Relaxed structures: P-4m2 CdZnTe2(001) [zincblende (100)] on P4mm BaTiO3(100)

4 cells of CdZnTe2(001) on 5 of BaTiO3(100), with [010] along [02-1]; the film is strained by +1.9% and +0.3% in the plane and −1.4% along its normal. The learned potential PET-MAD placed the film on the substrate, for up to three pairs of terminations. DFT then relaxed up to 6 Å on each side of the interface, with the rest of the substrate held and the rest of the film rigid, and the same atoms of each slab alone.

The interface (25 Ba, 16 Cd, 75 O, 32 Te, 25 Ti and 16 Zn atoms), relaxed in r2SCAN+rVV10:
189
Lattice="-7.9523 4.0379 0 -3.9762 -8.0758 0 0 0 56" pbc="T T F"
O -5.971 -6.108 6.536
O -9.947 -2.07 6.536
O -5.971 -2.07 6.536
O -1.995 -2.07 6.536
O -5.971 1.968 6.536
Ba -3.967 -8.055 6.581
Ba -7.943 -4.018 6.581
Ba -3.967 -4.018 6.581
Ba -7.943 0.02 6.581
Ba -3.966 0.02 6.581
O -3.985 -6.096 8.447
Ti -5.949 -6.001 8.429
O -9.943 -4.107 8.439
O -5.966 -4.107 8.439
O -7.961 -2.058 8.447
O -3.985 -2.058 8.447
Ti -9.925 -1.964 8.429
Ti -5.949 -1.964 8.429
Ti -1.972 -1.964 8.429
O -9.943 -0.069 8.439
O -5.966 -0.069 8.439
O -1.99 -0.069 8.439
O -7.961 1.98 8.447
O -3.985 1.98 8.447
Ti -5.949 2.074 8.429
Ba -3.973 -8.062 10.486
O -5.966 -6.103 10.476
Ba -7.949 -4.024 10.486
Ba -3.973 -4.024 10.486
O -9.943 -2.065 10.476
O -5.966 -2.065 10.476
O -1.99 -2.065 10.476
Ba -7.949 0.014 10.486
Ba -3.973 0.014 10.486
O -5.966 1.973 10.476
O -3.976 -6.101 12.447
Ti -5.964 -5.989 12.447
O -9.94 -4.123 12.447
O -5.964 -4.123 12.447
O -7.952 -2.064 12.447
O -3.976 -2.063 12.447
Ti -9.94 -1.951 12.447
Ti -5.964 -1.951 12.447
Ti -1.988 -1.951 12.447
O -9.94 -0.085 12.447
O -5.964 -0.085 12.447
O -1.988 -0.085 12.447
O -7.952 1.974 12.447
O -3.976 1.974 12.447
Ti -5.964 2.087 12.447
Ba -3.976 -8.063 14.435
O -5.964 -6.101 14.435
Ba -7.952 -4.025 14.435
Ba -3.976 -4.025 14.435
O -9.94 -2.064 14.435
O -5.964 -2.063 14.435
O -1.988 -2.063 14.435
Ba -7.952 0.013 14.435
Ba -3.976 0.013 14.435
O -5.964 1.974 14.435
O -3.976 -6.101 16.423
Ti -5.964 -5.989 16.423
O -9.94 -4.123 16.423
O -5.964 -4.123 16.423
O -7.952 -2.064 16.423
O -3.976 -2.063 16.423
Ti -9.94 -1.951 16.423
Ti -5.964 -1.951 16.423
Ti -1.988 -1.951 16.423
O -9.94 -0.085 16.423
O -5.964 -0.085 16.423
O -1.988 -0.085 16.423
O -7.952 1.974 16.423
O -3.976 1.974 16.423
Ti -5.964 2.087 16.423
Ba -3.976 -8.063 18.411
O -5.964 -6.101 18.411
Ba -7.952 -4.025 18.411
Ba -3.976 -4.025 18.411
O -9.94 -2.064 18.411
O -5.964 -2.063 18.411
O -1.988 -2.063 18.411
Ba -7.952 0.013 18.411
Ba -3.976 0.013 18.411
O -5.964 1.974 18.411
O -3.934 -6.115 20.409
Ti -5.998 -5.973 20.407
O -9.925 -4.136 20.395
O -5.933 -4.136 20.39
O -7.921 -2.072 20.382
O -3.939 -2.064 20.408
Ti -9.976 -1.942 20.384
Ti -6.017 -1.944 20.395
Ti -2.054 -1.937 20.395
O -9.937 -0.094 20.395
O -5.953 -0.1 20.407
O -1.981 -0.098 20.389
O -7.919 1.969 20.387
O -3.948 1.973 20.396
Ti -6.013 2.096 20.363
O -5.966 -6.105 22.39
Ba -7.899 -4.087 22.427
O -5.973 -2.139 22.365
O -1.98 -2.059 22.427
O -9.874 -2.046 22.385
Ba -8.008 0.027 22.408
Ba -0.013 0 22.361
Ba -3.978 0.076 22.431
O -6.001 1.961 22.377
Ba -3.936 -4.014 22.473
O -6.022 -0.109 24.145
O -3.915 -6.096 24.244
O -10.046 -4.147 24.172
Ti -6.017 2.128 24.249
O -7.916 -2.188 24.34
Ti -9.772 -2.077 24.294
O -4.029 -2.034 24.266
Ti -5.927 -1.864 24.26
Ti -5.668 -6.047 24.384
Ti -2.077 -1.787 24.382
O -2.003 -0.022 24.353
O -6.056 -4.238 24.514
O -8.053 1.883 24.543
O -9.796 -0.271 24.568
O -4.208 2.019 24.571
Zn -7.53 -4.755 26.02
Zn -8.502 0.482 26.014
Te -5.551 -6.054 27.23
Te -9.47 -3.65 27.232
Te -2.555 -2.284 27.181
Te -6.475 -0.439 27.234
Cd -4.036 -4.171 28.677
Cd -5.975 1.976 28.72
Cd -2.037 -0.16 28.937
Cd -7.956 -2.061 29.009
Te -5.918 -3.144 30.568
Te -10.04 -1.045 30.565
Te -4.043 0.947 30.554
Te -7.925 2.928 30.561
Zn -6.984 -5.124 31.996
Zn -10.96 -3.105 31.996
Zn -4.995 -1.087 31.996
Zn -8.972 0.932 31.996
Te -4.996 -6.133 33.448
Te -8.972 -4.114 33.448
Te -3.008 -2.095 33.448
Te -6.984 -0.076 33.448
Cd -4.004 -4.114 35.14
Cd -7.98 -2.095 35.14
Cd -2.016 -0.076 35.14
Cd -5.992 1.943 35.14
Te -5.991 -3.104 36.855
Te -9.967 -1.085 36.855
Te -4.003 0.934 36.855
Te -7.979 2.953 36.855
Zn -6.984 -5.124 38.289
Zn -10.96 -3.105 38.289
Zn -4.995 -1.087 38.289
Zn -8.972 0.932 38.289
Te -4.996 -6.133 39.741
Te -8.972 -4.114 39.741
Te -3.008 -2.095 39.741
Te -6.984 -0.076 39.741
Cd -4.004 -4.114 41.433
Cd -7.98 -2.095 41.433
Cd -2.016 -0.076 41.433
Cd -5.992 1.943 41.433
Te -5.991 -3.104 43.148
Te -9.967 -1.085 43.148
Te -4.003 0.934 43.148
Te -7.979 2.953 43.148
Zn -6.984 -5.124 44.582
Zn -10.96 -3.105 44.582
Zn -4.995 -1.087 44.582
Zn -8.972 0.932 44.582
Te -4.99 -6.137 46.023
Te -8.979 -4.114 46.023
Te -3.015 -2.095 46.023
Te -6.978 -0.08 46.023
Cd -4 -4.118 47.733
Cd -7.975 -2.1 47.729
Cd -2.011 -0.081 47.729
Cd -5.988 1.939 47.733
Te -6.075 -3.274 49.502
Zn -10.955 -3.096 49.492
Zn -4.99 -1.077 49.492
Te -9.866 -0.901 49.498
Te -3.902 1.118 49.498
Te -8.063 2.783 49.502

The strained slab of P-4m2 CdZnTe2(001) [zincblende (100)] alone (16 Cd, 32 Te and 16 Zn atoms), relaxed in r2SCAN+rVV10:
64
Lattice="-7.9523 4.0379 0 -3.9762 -8.0758 0 0 0 35.84" pbc="T T F"
Te -4.773 -6.238 6.717
Zn -6.963 -5.137 6.722
Te -9.144 -4.025 6.723
Te -3.182 -2.008 6.723
Te -6.762 -0.179 6.714
Zn -8.95 0.923 6.723
Cd -3.97 -4.129 8.47
Cd -7.942 -2.103 8.465
Cd -1.981 -0.085 8.465
Cd -5.959 1.93 8.468
Te -5.964 -3.127 10.197
Te -9.932 -1.097 10.197
Te -3.969 0.924 10.197
Te -7.953 2.932 10.196
Zn -6.954 -5.141 11.62
Zn -10.93 -3.122 11.62
Zn -4.966 -1.103 11.62
Zn -8.942 0.916 11.62
Te -4.966 -6.15 13.072
Te -8.943 -4.131 13.072
Te -2.978 -2.112 13.072
Te -6.955 -0.093 13.072
Cd -3.975 -4.13 14.764
Cd -7.951 -2.111 14.764
Cd -1.987 -0.092 14.764
Cd -5.963 1.927 14.764
Te -5.962 -3.12 16.479
Te -9.938 -1.102 16.479
Te -3.974 0.917 16.479
Te -7.95 2.936 16.479
Zn -6.954 -5.141 17.913
Zn -10.93 -3.122 17.913
Zn -4.966 -1.103 17.913
Zn -8.942 0.916 17.913
Te -4.966 -6.15 19.365
Te -8.943 -4.131 19.365
Te -2.978 -2.112 19.365
Te -6.955 -0.093 19.365
Cd -3.975 -4.13 21.057
Cd -7.951 -2.111 21.057
Cd -1.987 -0.092 21.057
Cd -5.963 1.927 21.057
Te -5.962 -3.12 22.772
Te -9.938 -1.102 22.772
Te -3.974 0.917 22.772
Te -7.95 2.936 22.772
Zn -6.954 -5.141 24.206
Zn -10.93 -3.122 24.206
Zn -4.966 -1.103 24.206
Zn -8.942 0.916 24.206
Te -4.961 -6.153 25.647
Te -8.95 -4.13 25.647
Te -2.985 -2.111 25.647
Te -6.949 -0.096 25.647
Cd -3.971 -4.134 27.357
Cd -7.946 -2.116 27.353
Cd -1.982 -0.097 27.353
Cd -5.959 1.923 27.357
Te -6.045 -3.291 29.126
Zn -10.925 -3.112 29.116
Zn -4.961 -1.093 29.116
Te -9.837 -0.917 29.123
Te -3.873 1.102 29.123
Te -8.033 2.766 29.126

The interface (25 Ba, 16 Cd, 75 O, 32 Te, 25 Ti and 16 Zn atoms), relaxed in r2SCAN+rVV10:
189
Lattice="-7.9523 4.0379 0 -3.9762 -8.0758 0 0 0 57.6" pbc="T T F"
O -3.88 -6.147 7.021
O -9.894 -4.188 7.043
O -5.917 -4.189 7.043
O -7.856 -2.109 7.021
O -3.88 -2.109 7.021
O -9.893 -0.151 7.043
O -5.917 -0.151 7.043
O -1.941 -0.151 7.043
O -7.856 1.929 7.021
O -3.88 1.929 7.021
Ti -6.04 -5.98 7.154
Ti -10.016 -1.942 7.154
Ti -6.04 -1.942 7.154
Ti -2.064 -1.942 7.154
Ti -6.04 2.096 7.154
O -5.942 -6.109 9.034
Ba -7.971 -4.029 8.954
Ba -3.995 -4.029 8.954
O -9.918 -2.072 9.034
O -5.942 -2.072 9.034
O -1.966 -2.072 9.034
Ba -7.971 0.009 8.954
Ba -3.995 0.009 8.954
Ba -0.019 0.009 8.954
O -5.942 1.966 9.034
O -3.928 -6.114 11.021
Ti -6.033 -5.975 11.039
O -9.921 -4.141 11.024
O -5.945 -4.141 11.024
O -7.904 -2.076 11.021
O -3.928 -2.076 11.021
Ti -10.009 -1.937 11.039
Ti -6.033 -1.937 11.039
Ti -2.057 -1.937 11.039
O -9.921 -0.103 11.024
O -5.945 -0.103 11.024
O -1.969 -0.103 11.024
O -7.904 1.962 11.021
O -3.928 1.962 11.021
Ti -6.033 2.101 11.039
Ba -3.976 -8.063 13.007
O -5.964 -6.101 13.007
Ba -7.952 -4.025 13.007
Ba -3.976 -4.025 13.007
O -9.94 -2.064 13.007
O -5.964 -2.063 13.007
O -1.988 -2.063 13.007
Ba -7.952 0.013 13.007
Ba -3.976 0.013 13.007
O -5.964 1.974 13.007
O -3.976 -6.101 14.995
Ti -5.964 -5.989 14.995
O -9.94 -4.123 14.995
O -5.964 -4.123 14.995
O -7.952 -2.064 14.995
O -3.976 -2.063 14.995
Ti -9.94 -1.951 14.995
Ti -5.964 -1.951 14.995
Ti -1.988 -1.951 14.995
O -9.94 -0.085 14.995
O -5.964 -0.085 14.995
O -1.988 -0.085 14.995
O -7.952 1.974 14.995
O -3.976 1.974 14.995
Ti -5.964 2.087 14.995
Ba -3.976 -8.063 16.983
O -5.964 -6.101 16.983
Ba -7.952 -4.025 16.983
Ba -3.976 -4.025 16.983
O -9.94 -2.064 16.983
O -5.964 -2.063 16.983
O -1.988 -2.063 16.983
Ba -7.952 0.013 16.983
Ba -3.976 0.013 16.983
O -5.964 1.974 16.983
O -3.976 -6.101 18.971
Ti -5.964 -5.989 18.971
O -9.94 -4.123 18.971
O -5.964 -4.123 18.971
O -7.952 -2.064 18.971
O -3.976 -2.063 18.971
Ti -9.94 -1.951 18.971
Ti -5.964 -1.951 18.971
Ti -1.988 -1.951 18.971
O -9.94 -0.085 18.971
O -5.964 -0.085 18.971
O -1.988 -0.085 18.971
O -7.952 1.974 18.971
O -3.976 1.974 18.971
Ti -5.964 2.087 18.971
Ba -3.981 -8.065 20.943
O -5.963 -6.082 20.932
Ba -7.979 -4.054 20.945
Ba -3.954 -4.056 20.947
O -9.916 -2.067 20.934
O -2.013 -2.067 20.933
Ba -7.979 0.034 20.945
Ba -3.951 0.034 20.947
O -5.96 1.949 20.93
O -5.964 -2.057 21.003
O -3.967 -6.099 22.95
Ti -5.971 -1.992 22.857
O -7.955 1.986 22.945
Ti -5.98 -5.997 23.015
O -9.939 -4.113 22.965
O -5.962 -4.063 23.027
O -7.904 -2.078 23.034
O -4.011 -2.068 23.034
Ti -9.967 -1.977 23.012
Ti -1.987 -1.96 23.015
O -9.935 -0.076 22.972
O -5.958 -0.12 23.023
O -1.996 -0.059 22.967
O -3.967 1.986 22.961
Ti -5.978 2.075 23.007
O -5.965 1.955 24.849
Ba -3.987 -8.065 24.906
O -5.952 -6.097 24.853
Ba -7.995 -4.039 24.919
Ba -3.951 -4.045 24.906
O -9.959 -2.096 24.859
O -1.965 -2.045 24.857
Ba -7.972 0.011 24.881
Ba -3.958 0.02 24.903
O -5.965 -2.059 25.312
Zn -5.952 -2.014 27.168
Te -6.112 -6.926 28.349
Te -3.834 -2.985 28.326
Te -8.041 -0.98 28.323
Te -9.723 -5.114 28.362
Zn -11.893 -3.996 28.703
Cd -4.953 -4.879 30.036
Cd -6.92 0.911 30.035
Cd -8.861 -2.988 30.089
Cd -3.008 -0.97 30.084
Te -2.977 -6.022 31.743
Te -8.897 2.053 31.741
Te -6.923 -4.003 31.817
Te -4.95 0.033 31.816
Zn -7.924 -6.023 33.214
Zn -11.9 -4.004 33.214
Zn -5.936 -1.985 33.214
Zn -9.912 0.034 33.214
Te -5.936 -7.032 34.666
Te -9.912 -5.013 34.666
Te -3.948 -2.994 34.666
Te -7.924 -0.975 34.666
Cd -4.945 -5.012 36.358
Cd -8.921 -2.993 36.358
Cd -2.957 -0.974 36.358
Cd -6.933 1.045 36.358
Te -6.931 -4.003 38.073
Te -10.908 -1.984 38.073
Te -4.943 0.035 38.073
Te -8.92 2.054 38.073
Zn -7.924 -6.023 39.507
Zn -11.9 -4.004 39.507
Zn -5.936 -1.985 39.507
Zn -9.912 0.034 39.507
Te -5.936 -7.032 40.959
Te -9.912 -5.013 40.959
Te -3.948 -2.994 40.959
Te -7.924 -0.975 40.959
Cd -4.945 -5.012 42.65
Cd -8.921 -2.993 42.65
Cd -2.957 -0.974 42.65
Cd -6.933 1.045 42.65
Te -6.931 -4.003 44.366
Te -10.908 -1.984 44.366
Te -4.943 0.035 44.366
Te -8.92 2.054 44.366
Zn -7.924 -6.023 45.8
Zn -11.9 -4.004 45.8
Zn -5.936 -1.985 45.8
Zn -9.912 0.034 45.8
Te -5.943 -7.032 47.241
Te -9.907 -5.017 47.24
Te -3.943 -2.998 47.24
Te -7.931 -0.975 47.241
Cd -4.939 -5.017 48.946
Cd -6.927 1.039 48.946
Cd -8.917 -2.998 48.951
Cd -2.952 -0.979 48.951
Zn -7.919 -6.013 50.709
Te -6.831 -3.818 50.716
Te -10.991 -2.154 50.719
Te -5.027 -0.135 50.719
Zn -9.907 0.043 50.709
Te -8.819 2.238 50.716
